Relaxed structures from a DFT study of S at the Σ5 (310)[001] symmetric tilt grain boundary in fcc Ag

They can include metastable forms and reference structures, such as a clean host or a free molecule. Learned potentials proposed many of the starting structures, and made any amorphous part.

A periodic cell (Ag159S), relaxed in r2SCAN with the first 24 atoms held:
160
Lattice="8.2101 6.4907 0 -8.2101 6.4907 0 0 0 26.7494" pbc="T T T"
Ag -1.026 2.141 0
Ag -3.079 4.255 0
Ag 1.026 4.256 0
Ag 5.131 4.255 0
Ag -5.131 8.632 0
Ag -1.026 8.632 0
Ag 3.079 8.632 0
Ag 1.026 10.746 0
Ag -7.184 6.846 1.324
Ag -3.079 6.845 1.324
Ag 1.026 6.845 1.324
Ag 5.131 6.845 1.324
Ag -5.131 4.858 1.803
Ag -1.026 4.858 1.803
Ag 3.079 4.858 1.803
Ag -1.026 11.349 1.803
Ag -5.131 4.858 24.947
Ag -1.026 4.858 24.947
Ag 3.079 4.858 24.947
Ag -1.026 11.349 24.947
Ag -7.184 6.846 25.425
Ag -3.079 6.845 25.425
Ag 1.026 6.845 25.425
Ag 5.131 6.845 25.425
Ag -3.079 2.913 2.425
Ag 1.024 2.914 2.43
Ag -3.081 9.402 2.425
Ag 1.026 9.401 2.426
Ag -1.026 1.011 3.118
Ag -5.131 7.497 3.12
Ag -1.027 7.496 3.122
Ag 3.079 7.496 3.123
Ag -3.081 5.492 3.787
Ag 1.025 5.492 3.787
Ag 5.13 5.494 3.783
Ag 1.027 11.986 3.784
Ag -1.027 3.573 4.428
Ag 3.076 3.572 4.412
Ag -1.027 10.063 4.411
Ag 3.08 10.062 4.411
Ag 1.026 1.628 5.054
Ag -3.084 8.116 5.052
Ag 1.026 8.114 5.051
Ag 5.131 8.118 5.052
Ag -5.137 6.167 5.724
Ag -1.029 6.166 5.719
Ag 3.082 6.166 5.722
Ag 7.182 6.171 5.709
Ag -3.094 4.221 6.38
Ag 1.034 4.221 6.381
Ag 5.125 4.213 6.364
Ag 1.026 10.704 6.36
Ag -1.028 2.276 7.016
Ag -5.14 8.764 7.012
Ag -1.029 8.757 7.003
Ag 3.08 8.765 7.006
Ag -7.198 6.811 7.662
Ag -3.092 6.82 7.656
Ag 1.033 6.821 7.655
Ag 5.136 6.811 7.662
Ag -5.155 4.869 8.343
Ag -1.028 4.885 8.316
Ag 3.095 4.867 8.344
Ag -1.03 11.344 8.294
Ag -3.081 2.921 8.971
Ag 1.019 2.921 8.97
Ag -3.087 9.409 8.965
Ag 1.027 9.41 8.965
Ag -1.03 1.009 9.599
Ag -5.157 7.491 9.603
Ag -1.027 7.499 9.595
Ag 3.094 7.492 9.6
Ag -3.089 5.503 10.241
Ag 1.026 5.5 10.243
Ag 5.133 5.489 10.268
Ag 1.014 11.985 10.275
Ag -1.03 3.606 10.916
Ag -1.023 10.037 10.939
Ag 3.069 3.575 10.959
Ag 3.083 10.069 10.965
Ag 0.989 1.647 11.598
Ag -3.087 8.134 11.577
Ag 1.028 8.128 11.578
Ag 5.159 8.134 11.589
S 7.171 5.955 11.973
Ag -1.036 6.138 12.049
Ag -5.126 6.135 12.058
Ag 3.067 6.13 12.053
Ag 1.055 4.372 13.337
Ag -1.036 2.407 13.399
Ag -3.128 4.381 13.37
Ag -5.16 8.695 13.374
Ag -1.029 8.687 13.378
Ag 3.106 8.684 13.373
Ag 5.026 4.247 13.544
Ag 1.133 10.726 13.545
Ag 7.179 6.164 14.501
Ag -5.127 6.147 14.71
Ag -1.03 6.102 14.703
Ag 3.069 6.135 14.706
Ag 1.005 1.645 15.167
Ag -3.079 8.121 15.18
Ag 1.023 8.118 15.177
Ag 5.146 8.128 15.172
Ag 3.072 3.576 15.806
Ag -1.031 10.089 15.775
Ag 3.081 10.07 15.797
Ag -1.032 3.578 15.872
Ag 5.165 5.487 16.443
Ag 0.988 11.981 16.44
Ag -3.081 5.495 16.509
Ag 1.022 5.492 16.507
Ag -1.03 0.959 17.095
Ag -5.142 7.491 17.161
Ag -1.029 7.492 17.156
Ag 3.08 7.49 17.157
Ag -3.087 2.919 17.788
Ag 1.028 2.917 17.788
Ag -3.077 9.414 17.782
Ag 1.022 9.416 17.78
Ag -5.149 4.868 18.411
Ag -1.03 4.874 18.444
Ag 3.09 4.869 18.413
Ag -1.029 11.348 18.421
Ag -7.194 6.808 19.076
Ag -3.085 6.821 19.097
Ag 1.03 6.822 19.097
Ag 5.137 6.809 19.074
Ag -1.028 2.262 19.717
Ag -5.137 8.768 19.743
Ag -1.027 8.765 19.742
Ag 3.08 8.766 19.74
Ag -3.082 4.219 20.378
Ag 1.028 4.219 20.378
Ag 5.13 4.217 20.377
Ag 1.026 10.706 20.376
Ag -5.137 6.167 21.024
Ag -1.028 6.171 21.032
Ag 3.082 6.167 21.025
Ag 7.184 6.164 21.021
Ag 1.022 1.626 21.692
Ag -3.081 8.119 21.699
Ag 1.029 8.12 21.701
Ag 5.133 8.116 21.69
Ag -1.027 3.572 22.327
Ag 3.076 3.574 22.338
Ag -1.027 10.063 22.338
Ag 3.078 10.065 22.337
Ag -3.078 5.495 22.963
Ag 1.028 5.496 22.963
Ag 5.132 5.495 22.961
Ag 1.025 11.985 22.961
Ag -1.027 1.004 23.625
Ag -5.134 7.497 23.626
Ag -1.027 7.496 23.63
Ag 3.08 7.496 23.627
Ag -3.074 2.913 24.318
Ag 1.024 2.913 24.319
Ag -3.078 9.403 24.322
Ag 1.028 9.403 24.323

A periodic cell (Ag160S), relaxed in r2SCAN with the first 24 atoms held:
161
Lattice="8.2101 6.4907 0 -8.2101 6.4907 0 0 0 26.7494" pbc="T T T"
Ag -1.026 2.141 0
Ag -3.079 4.255 0
Ag 1.026 4.256 0
Ag 5.131 4.255 0
Ag -5.131 8.632 0
Ag -1.026 8.632 0
Ag 3.079 8.632 0
Ag 1.026 10.746 0
Ag -7.184 6.846 1.324
Ag -3.079 6.845 1.324
Ag 1.026 6.845 1.324
Ag 5.131 6.845 1.324
Ag -5.131 4.858 1.803
Ag -1.026 4.858 1.803
Ag 3.079 4.858 1.803
Ag -1.026 11.349 1.803
Ag -5.131 4.858 24.947
Ag -1.026 4.858 24.947
Ag 3.079 4.858 24.947
Ag -1.026 11.349 24.947
Ag -7.184 6.846 25.425
Ag -3.079 6.845 25.425
Ag 1.026 6.845 25.425
Ag 5.131 6.845 25.425
Ag -3.078 2.911 2.414
Ag 1.023 2.911 2.42
Ag -3.079 9.4 2.415
Ag 1.025 9.401 2.418
Ag -1.028 1.005 3.112
Ag -5.132 7.496 3.111
Ag -1.026 7.495 3.106
Ag 3.079 7.496 3.106
Ag -3.084 5.488 3.773
Ag 1.024 5.485 3.77
Ag 5.134 5.487 3.775
Ag 1.025 11.979 3.776
Ag -1.034 3.568 4.395
Ag 3.084 3.567 4.398
Ag -1.026 10.053 4.396
Ag 3.076 10.053 4.4
Ag 1.026 1.619 5.03
Ag -3.074 8.11 5.027
Ag 1.024 8.104 5.032
Ag 5.124 8.109 5.029
Ag -5.134 6.155 5.703
Ag -1.026 6.156 5.692
Ag 3.075 6.154 5.691
Ag 7.185 6.154 5.702
Ag -3.092 4.205 6.348
Ag 1.023 4.206 6.341
Ag 5.14 4.204 6.35
Ag 1.023 10.69 6.351
Ag -1.033 2.26 6.967
Ag -1.013 8.744 6.989
Ag 3.062 8.742 6.988
Ag -5.127 8.75 6.971
Ag -7.188 6.806 7.627
Ag -3.077 6.802 7.614
Ag 1.023 6.793 7.638
Ag 5.122 6.801 7.612
Ag -5.152 4.842 8.302
Ag -1.025 4.848 8.28
Ag 3.074 4.847 8.281
Ag -1.013 11.333 8.306
Ag -3.103 2.889 8.909
Ag 1.023 2.911 8.905
Ag -3.063 9.378 8.913
Ag 1.022 9.38 8.966
Ag -1.029 0.973 9.546
Ag -5.136 7.463 9.548
Ag -1.015 7.446 9.578
Ag 3.062 7.446 9.575
Ag -3.078 5.455 10.168
Ag 5.124 5.453 10.168
Ag 1.022 11.973 10.228
Ag 1.024 5.457 10.259
Ag -1.052 3.561 10.87
Ag 3.101 3.56 10.868
Ag -1.012 10.027 10.934
Ag 3.059 10.025 10.931
Ag 1.02 1.746 11.463
Ag -3.089 8.123 11.508
Ag 5.136 8.123 11.502
Ag 1.023 8.036 11.598
Ag -4.972 6.103 12.011
Ag -1.088 6.07 12.045
Ag 3.131 6.07 12.04
Ag 7.01 6.106 12.011
Ag 1.033 10.413 13.296
Ag -1.076 2.344 13.363
Ag -3.106 4.319 13.447
Ag 5.151 4.321 13.408
Ag 1.02 4.4 13.383
S -7.188 6.459 13.374
Ag -1.109 8.622 13.367
Ag 3.162 8.612 13.364
Ag -5.09 8.839 13.367
Ag -1.063 6.106 14.712
Ag 3.114 6.096 14.707
Ag 7.032 6.143 14.747
Ag -4.976 6.152 14.747
Ag 1.026 8.08 15.14
Ag 5.132 8.145 15.238
Ag -3.08 8.15 15.24
Ag 1.025 1.762 15.278
Ag -1.01 10.051 15.799
Ag 3.055 10.054 15.789
Ag -1.048 3.582 15.862
Ag 3.097 3.577 15.865
Ag 1.026 5.479 16.496
Ag 1.025 11.999 16.53
Ag -3.074 5.476 16.565
Ag 5.125 5.474 16.565
Ag -1.027 0.998 17.206
Ag -5.131 7.489 17.21
Ag -1.011 7.473 17.173
Ag 3.062 7.472 17.169
Ag -3.097 2.91 17.827
Ag 1.024 2.932 17.841
Ag -3.06 9.4 17.832
Ag 1.027 9.406 17.772
Ag -5.146 4.859 18.435
Ag -1.015 11.35 18.438
Ag -1.025 4.866 18.461
Ag 3.075 4.866 18.461
Ag -7.185 6.821 19.123
Ag -3.071 6.817 19.131
Ag 1.026 6.812 19.11
Ag 5.122 6.818 19.131
Ag -1.033 2.276 19.778
Ag -5.127 8.766 19.781
Ag -1.012 8.761 19.758
Ag 3.064 8.761 19.759
Ag -3.09 4.216 20.393
Ag 1.026 4.221 20.405
Ag 5.139 4.218 20.396
Ag 1.026 10.705 20.392
Ag -5.132 6.162 21.041
Ag 7.184 6.165 21.043
Ag -1.024 6.167 21.054
Ag 3.076 6.168 21.056
Ag 1.026 1.628 21.717
Ag -3.073 8.121 21.721
Ag 1.027 8.116 21.716
Ag 5.126 8.119 21.72
Ag 3.076 10.062 22.349
Ag -1.031 3.575 22.351
Ag 3.082 3.575 22.352
Ag -1.025 10.062 22.35
Ag -3.082 5.494 22.971
Ag 1.028 5.492 22.979
Ag 5.135 5.494 22.972
Ag 1.027 11.985 22.97
Ag -1.028 1.007 23.638
Ag -5.131 7.498 23.637
Ag -1.026 7.5 23.644
Ag 3.078 7.502 23.645
Ag -3.078 2.913 24.332
Ag 1.028 2.912 24.327
Ag -3.081 9.404 24.332
Ag 1.028 9.405 24.33

A periodic cell (Ag159S), relaxed in r2SCAN with the first 24 atoms held:
160
Lattice="8.2101 6.4907 0 -8.2101 6.4907 0 0 0 26.7494" pbc="T T T"
Ag -1.026 2.141 0
Ag -3.079 4.255 0
Ag 1.026 4.256 0
Ag 5.131 4.255 0
Ag -5.131 8.632 0
Ag -1.026 8.632 0
Ag 3.079 8.632 0
Ag 1.026 10.746 0
Ag -7.184 6.846 1.324
Ag -3.079 6.845 1.324
Ag 1.026 6.845 1.324
Ag 5.131 6.845 1.324
Ag -5.131 4.858 1.803
Ag -1.026 4.858 1.803
Ag 3.079 4.858 1.803
Ag -1.026 11.349 1.803
Ag -5.131 4.858 24.947
Ag -1.026 4.858 24.947
Ag 3.079 4.858 24.947
Ag -1.026 11.349 24.947
Ag -7.184 6.846 25.425
Ag -3.079 6.845 25.425
Ag 1.026 6.845 25.425
Ag 5.131 6.845 25.425
Ag -3.081 2.909 2.426
Ag 1.024 2.91 2.427
Ag -3.08 9.404 2.426
Ag 1.025 9.404 2.426
Ag -1.027 1 3.128
Ag -5.133 7.494 3.125
Ag -1.027 7.497 3.119
Ag 3.079 7.495 3.121
Ag -3.082 5.491 3.783
Ag 1.026 5.491 3.784
Ag 5.132 5.493 3.787
Ag 1.023 11.984 3.791
Ag -1.029 3.57 4.409
Ag 3.079 3.572 4.413
Ag -1.027 10.064 4.411
Ag 3.077 10.062 4.41
Ag -3.08 8.116 5.046
Ag 1.026 8.118 5.047
Ag 1.022 1.623 5.056
Ag 5.128 8.113 5.056
Ag -5.137 6.161 5.723
Ag -1.029 6.165 5.715
Ag 3.08 6.163 5.72
Ag 7.182 6.16 5.743
Ag -3.088 4.214 6.368
Ag 1.024 4.213 6.368
Ag 5.131 4.211 6.376
Ag 1.021 10.702 6.378
Ag -1.031 2.271 7.002
Ag -5.128 8.763 7.007
Ag -1.029 8.763 7.002
Ag 3.069 8.763 7.009
Ag -3.085 6.812 7.648
Ag 1.022 6.814 7.642
Ag -7.18 6.808 7.67
Ag 5.119 6.809 7.669
Ag -5.144 4.86 8.331
Ag -1.032 4.858 8.311
Ag 3.082 4.862 8.324
Ag -1.031 11.342 8.353
Ag -3.094 2.917 8.956
Ag 1.031 2.916 8.954
Ag -3.067 9.399 8.982
Ag 1.002 9.401 8.985
Ag -1.03 1.004 9.577
Ag -5.121 7.489 9.597
Ag -1.032 7.474 9.582
Ag 3.058 7.492 9.597
Ag -3.084 5.483 10.246
Ag 1.021 5.484 10.237
Ag 5.133 5.473 10.277
Ag 1.012 11.965 10.274
Ag -1.028 3.571 10.924
Ag 3.086 3.581 10.946
Ag -1.035 10.065 11.028
Ag 3.058 10.072 10.95
Ag 1.019 1.64 11.553
Ag -3.085 8.119 11.597
Ag 1.017 8.122 11.602
Ag 5.126 8.13 11.557
Ag -5.129 6.148 12.047
Ag -1.027 6.082 12.041
Ag 3.057 6.144 12.047
Ag 7.178 6.176 12.051
Ag -1.032 2.275 13.37
Ag -3.093 4.358 13.367
Ag 1.028 4.355 13.399
Ag 5.074 4.463 13.361
S -1.03 8.538 13.375
Ag -5.163 8.745 13.368
Ag 3.099 8.747 13.374
Ag 1.072 10.962 13.384
Ag -5.115 6.15 14.7
Ag -1.033 6.084 14.704
Ag 3.066 6.156 14.7
Ag 7.177 6.182 14.696
Ag -3.081 8.128 15.145
Ag 1.021 1.642 15.186
Ag 1.024 8.126 15.153
Ag 5.129 8.139 15.192
Ag -1.03 10.07 15.712
Ag -1.031 3.572 15.819
Ag 3.087 3.585 15.793
Ag 3.066 10.075 15.8
Ag -3.082 5.487 16.509
Ag 1.024 5.487 16.497
Ag 5.136 5.481 16.475
Ag 1.016 11.966 16.467
Ag -1.03 1.006 17.171
Ag -5.12 7.492 17.15
Ag -1.033 7.479 17.166
Ag 3.059 7.495 17.152
Ag -3.09 2.92 17.794
Ag 1.034 2.921 17.79
Ag -3.063 9.405 17.759
Ag 1.004 9.405 17.764
Ag -5.143 4.863 18.421
Ag -1.029 4.863 18.434
Ag 3.084 4.863 18.416
Ag -1.031 11.348 18.394
Ag -7.18 6.81 19.076
Ag -3.083 6.816 19.102
Ag 1.023 6.816 19.102
Ag 5.122 6.812 19.08
Ag -1.028 2.277 19.745
Ag -5.129 8.766 19.742
Ag -1.03 8.764 19.744
Ag 3.069 8.765 19.74
Ag -3.084 4.219 20.379
Ag 1.029 4.219 20.38
Ag 5.133 4.213 20.368
Ag 1.02 10.703 20.37
Ag -5.138 6.165 21.028
Ag -1.027 6.169 21.033
Ag 3.08 6.163 21.024
Ag 7.183 6.164 21.005
Ag 1.025 1.626 21.693
Ag -3.081 8.118 21.702
Ag 1.027 8.116 21.703
Ag 5.132 8.117 21.693
Ag -1.027 3.573 22.339
Ag 3.078 3.572 22.337
Ag -1.028 10.065 22.335
Ag 3.077 10.065 22.338
Ag -3.08 5.493 22.964
Ag 1.028 5.493 22.965
Ag 5.134 5.495 22.958
Ag 1.023 11.986 22.958
Ag -1.027 1.002 23.622
Ag -5.134 7.496 23.628
Ag -1.027 7.498 23.631
Ag 3.079 7.497 23.627
Ag -3.076 2.911 24.322
Ag 1.026 2.912 24.322
Ag -3.082 9.405 24.322
Ag 1.026 9.405 24.321

A periodic cell (Ag160S), relaxed in r2SCAN with the first 24 atoms held:
161
Lattice="8.2101 6.4907 0 -8.2101 6.4907 0 0 0 26.7494" pbc="T T T"
Ag -1.026 2.141 0
Ag -3.079 4.255 0
Ag 1.026 4.256 0
Ag 5.131 4.255 0
Ag -5.131 8.632 0
Ag -1.026 8.632 0
Ag 3.079 8.632 0
Ag 1.026 10.746 0
Ag -7.184 6.846 1.324
Ag -3.079 6.845 1.324
Ag 1.026 6.845 1.324
Ag 5.131 6.845 1.324
Ag -5.131 4.858 1.803
Ag -1.026 4.858 1.803
Ag 3.079 4.858 1.803
Ag -1.026 11.349 1.803
Ag -5.131 4.858 24.947
Ag -1.026 4.858 24.947
Ag 3.079 4.858 24.947
Ag -1.026 11.349 24.947
Ag -7.184 6.846 25.425
Ag -3.079 6.845 25.425
Ag 1.026 6.845 25.425
Ag 5.131 6.845 25.425
Ag -3.075 2.906 2.414
Ag 1.025 2.906 2.418
Ag -3.083 9.397 2.412
Ag 1.026 9.395 2.411
Ag -1.026 0.996 3.106
Ag -5.131 7.486 3.109
Ag -1.03 7.489 3.102
Ag 3.082 7.487 3.107
Ag -3.083 5.475 3.77
Ag 1.027 5.468 3.767
Ag 5.133 5.475 3.77
Ag 1.025 11.962 3.766
Ag -1.03 3.544 4.404
Ag 3.081 3.544 4.404
Ag -1.031 10.038 4.388
Ag 3.08 10.036 4.389
Ag 1.025 1.587 5.031
Ag -3.084 8.098 5.027
Ag 1.024 8.09 5.018
Ag 5.136 8.097 5.028
Ag -5.145 6.133 5.691
Ag -1.026 6.136 5.674
Ag 3.076 6.133 5.676
Ag 7.194 6.133 5.693
Ag -3.092 4.18 6.343
Ag 1.023 4.159 6.332
Ag 5.136 4.18 6.346
Ag 1.023 10.671 6.327
Ag -1.016 2.214 7.008
Ag -5.148 8.705 7.004
Ag -1.008 8.721 6.974
Ag 3.059 8.72 6.972
Ag -3.077 6.781 7.574
Ag 1.023 6.758 7.601
Ag 5.123 6.78 7.577
Ag -7.188 6.762 7.672
Ag -0.994 4.806 8.245
Ag 3.041 4.804 8.244
Ag -5.176 4.821 8.287
Ag -0.988 11.309 8.29
Ag -3.119 2.834 8.886
Ag -3.046 9.324 8.889
Ag 1.026 9.355 8.934
Ag 1.022 2.834 8.957
Ag -1.026 0.893 9.617
Ag -5.139 7.388 9.616
Ag -0.978 7.406 9.562
Ag 3.027 7.404 9.561
Ag -3.046 5.454 10.06
Ag 5.091 5.451 10.063
Ag 1.022 5.46 10.239
Ag 1.024 11.941 10.349
Ag 3.256 3.546 10.819
Ag -1.22 3.55 10.82
Ag -0.999 9.98 10.868
Ag 3.051 9.977 10.863
Ag -3.032 8.067 11.497
Ag 5.078 8.062 11.491
Ag 1.023 8.028 11.635
S 1.018 2.854 11.819
Ag -4.762 5.917 12.077
Ag 6.808 5.919 12.08
Ag -1.104 6.057 12.066
Ag 3.149 6.055 12.068
Ag -7.185 6.925 12.791
Ag -1.125 2.225 13.363
Ag -5.034 8.718 13.364
Ag -1.09 8.734 13.36
Ag 3.139 8.73 13.358
Ag 1.021 10.691 13.366
Ag -3.025 4.316 13.698
Ag 5.078 4.315 13.703
Ag 1.027 4.549 13.775
Ag -5.17 6.166 14.721
Ag -1.061 6.225 14.739
Ag 3.116 6.222 14.74
Ag 7.219 6.163 14.724
Ag 1.026 8.162 15.146
Ag -3.101 8.149 15.241
Ag 5.152 8.147 15.242
Ag 1.025 1.704 15.308
Ag -1.026 3.62 15.834
Ag 3.078 3.619 15.837
Ag -1.017 10.076 15.818
Ag 3.069 10.076 15.816
Ag -3.104 5.512 16.529
Ag 1.025 5.54 16.524
Ag 5.157 5.511 16.534
Ag 1.027 11.995 16.55
Ag -1.025 1.023 17.209
Ag -5.136 7.513 17.209
Ag -1.031 7.519 17.203
Ag 3.082 7.519 17.202
Ag -3.079 2.946 17.827
Ag 1.025 2.968 17.839
Ag -3.078 9.436 17.828
Ag 1.027 9.418 17.794
Ag -5.138 4.877 18.45
Ag -1.02 11.367 18.449
Ag -1.034 4.893 18.457
Ag 3.084 4.894 18.458
Ag -7.184 6.843 19.128
Ag -3.084 6.833 19.12
Ag 1.027 6.833 19.115
Ag 5.133 6.834 19.122
Ag -1.03 2.297 19.777
Ag -5.13 8.786 19.776
Ag -1.022 8.783 19.774
Ag 3.074 8.783 19.775
Ag -3.084 4.234 20.405
Ag 1.026 4.238 20.407
Ag 5.136 4.235 20.405
Ag 1.027 10.72 20.396
Ag -5.133 6.18 21.048
Ag 7.184 6.179 21.049
Ag -1.028 6.184 21.051
Ag 3.08 6.185 21.052
Ag 1.027 1.642 21.72
Ag -3.079 8.13 21.718
Ag 1.028 8.126 21.72
Ag 5.131 8.129 21.719
Ag -1.031 3.584 22.355
Ag 3.08 3.584 22.354
Ag -1.025 10.072 22.356
Ag 3.077 10.074 22.356
Ag -3.08 5.501 22.976
Ag 1.028 5.501 22.974
Ag 5.131 5.502 22.975
Ag 1.027 11.992 22.972
Ag -1.026 1.014 23.641
Ag -5.132 7.505 23.64
Ag -1.027 7.506 23.643
Ag 3.079 7.506 23.645
Ag -3.078 2.916 24.334
Ag 1.026 2.916 24.331
Ag -3.078 9.406 24.332
Ag 1.028 9.406 24.33

A periodic cell (Ag160S), relaxed in r2SCAN with the first 24 atoms held:
161
Lattice="8.2101 6.4907 0 -8.2101 6.4907 0 0 0 26.7494" pbc="T T T"
Ag -1.026 2.141 0
Ag -3.079 4.255 0
Ag 1.026 4.256 0
Ag 5.131 4.255 0
Ag -5.131 8.632 0
Ag -1.026 8.632 0
Ag 3.079 8.632 0
Ag 1.026 10.746 0
Ag -7.184 6.846 1.324
Ag -3.079 6.845 1.324
Ag 1.026 6.845 1.324
Ag 5.131 6.845 1.324
Ag -5.131 4.858 1.803
Ag -1.026 4.858 1.803
Ag 3.079 4.858 1.803
Ag -1.026 11.349 1.803
Ag -5.131 4.858 24.947
Ag -1.026 4.858 24.947
Ag 3.079 4.858 24.947
Ag -1.026 11.349 24.947
Ag -7.184 6.846 25.425
Ag -3.079 6.845 25.425
Ag 1.026 6.845 25.425
Ag 5.131 6.845 25.425
Ag -3.08 2.907 2.411
Ag 1.025 2.905 2.416
Ag -3.081 9.397 2.414
Ag 1.025 9.398 2.415
Ag -1.028 0.999 3.106
Ag -5.132 7.487 3.113
Ag -1.026 7.489 3.104
Ag 3.078 7.489 3.106
Ag -3.076 5.478 3.771
Ag 1.025 5.476 3.767
Ag 5.127 5.477 3.772
Ag 1.026 11.97 3.767
Ag -1.028 3.551 4.392
Ag 3.078 3.551 4.393
Ag -1.028 10.045 4.391
Ag 3.081 10.046 4.391
Ag 1.024 1.599 5.039
Ag -3.077 8.097 5.021
Ag 1.024 8.097 5.027
Ag 5.128 8.096 5.021
Ag -5.132 6.136 5.693
Ag -1.02 6.14 5.69
Ag 3.068 6.139 5.69
Ag 7.184 6.138 5.689
Ag -3.08 4.183 6.343
Ag 1.022 4.178 6.33
Ag 5.125 4.184 6.341
Ag 1.024 10.683 6.331
Ag -1.032 2.227 6.974
Ag -5.129 8.717 6.974
Ag -1.023 8.731 6.974
Ag 3.07 8.731 6.97
Ag -7.187 6.775 7.642
Ag -3.074 6.776 7.595
Ag 1.021 6.771 7.632
Ag 5.118 6.778 7.591
Ag -5.149 4.831 8.282
Ag -1.004 4.803 8.27
Ag 3.05 4.803 8.27
Ag -1.015 11.322 8.281
Ag -3.087 2.86 8.917
Ag 1.025 2.87 8.919
Ag -3.076 9.348 8.916
Ag 1.023 9.368 8.911
Ag -1.031 7.418 9.545
Ag 3.077 7.42 9.543
Ag -1.052 0.947 9.561
Ag -5.109 7.436 9.56
Ag -3.036 5.432 10.125
Ag 5.08 5.432 10.123
Ag 1.024 5.382 10.256
Ag 1.021 11.998 10.256
Ag -1.072 10.032 10.846
Ag -1.047 3.522 10.932
Ag 3.095 3.517 10.926
Ag 3.11 10.035 10.852
Ag 1.022 1.623 11.465
Ag 1.025 7.888 11.469
Ag -3.041 8.151 11.567
Ag 5.085 8.151 11.567
Ag -4.854 6.1 12.019
Ag -1.096 6.073 12.047
Ag 3.141 6.066 12.045
Ag 6.9 6.099 12.016
S 1.017 10.251 12.6
Ag -0.962 2.143 13.375
Ag -2.969 4.229 13.402
Ag 5.017 4.226 13.401
Ag 1.015 4.375 13.418
Ag -5.204 8.633 13.373
Ag -0.989 8.706 13.388
Ag 3.037 8.702 13.386
Ag -7.187 6.14 13.483
Ag -4.791 6.131 14.746
Ag 6.841 6.132 14.745
Ag -1.065 6.167 14.71
Ag 3.107 6.169 14.708
Ag -3.028 8.237 15.192
Ag 5.075 8.239 15.191
Ag 1.023 1.704 15.302
Ag 1.024 8.1 15.275
Ag -1.033 3.598 15.796
Ag 3.077 3.599 15.797
Ag -1.026 10.101 15.859
Ag 3.074 10.1 15.861
Ag 1.024 12.042 16.434
Ag 1.023 5.476 16.491
Ag -2.999 5.488 16.636
Ag 5.047 5.489 16.634
Ag -1.058 1.014 17.176
Ag -5.104 7.504 17.176
Ag -1.018 7.508 17.195
Ag 3.063 7.508 17.195
Ag -3.069 2.922 17.836
Ag 1.025 2.931 17.83
Ag -3.09 9.412 17.836
Ag 1.024 9.461 17.805
Ag -5.144 4.892 18.444
Ag -1.02 11.383 18.442
Ag -0.986 4.87 18.478
Ag 3.035 4.873 18.479
Ag -7.186 6.826 19.092
Ag -3.069 6.836 19.143
Ag 1.024 6.84 19.121
Ag 5.118 6.836 19.144
Ag -1.02 2.274 19.776
Ag -5.14 8.767 19.777
Ag -1.02 8.786 19.77
Ag 3.07 8.785 19.769
Ag -3.076 4.228 20.396
Ag 1.026 4.224 20.423
Ag 5.127 4.228 20.396
Ag 1.026 10.722 20.402
Ag -5.135 6.175 21.043
Ag 7.186 6.171 21.041
Ag -1.022 6.182 21.062
Ag 3.074 6.183 21.062
Ag 1.028 1.626 21.721
Ag -3.079 8.129 21.723
Ag 1.028 8.131 21.723
Ag 5.129 8.129 21.723
Ag -1.028 3.578 22.356
Ag 3.08 3.579 22.355
Ag -1.032 10.072 22.354
Ag 3.081 10.072 22.353
Ag -3.08 5.501 22.971
Ag 1.028 5.5 22.982
Ag 5.133 5.498 22.972
Ag 1.026 11.988 22.974
Ag -1.026 1.01 23.641
Ag -5.131 7.5 23.642
Ag -1.026 7.508 23.648
Ag 3.078 7.509 23.649
Ag -3.075 2.915 24.333
Ag 1.027 2.914 24.33
Ag -3.08 9.406 24.335
Ag 1.027 9.407 24.332
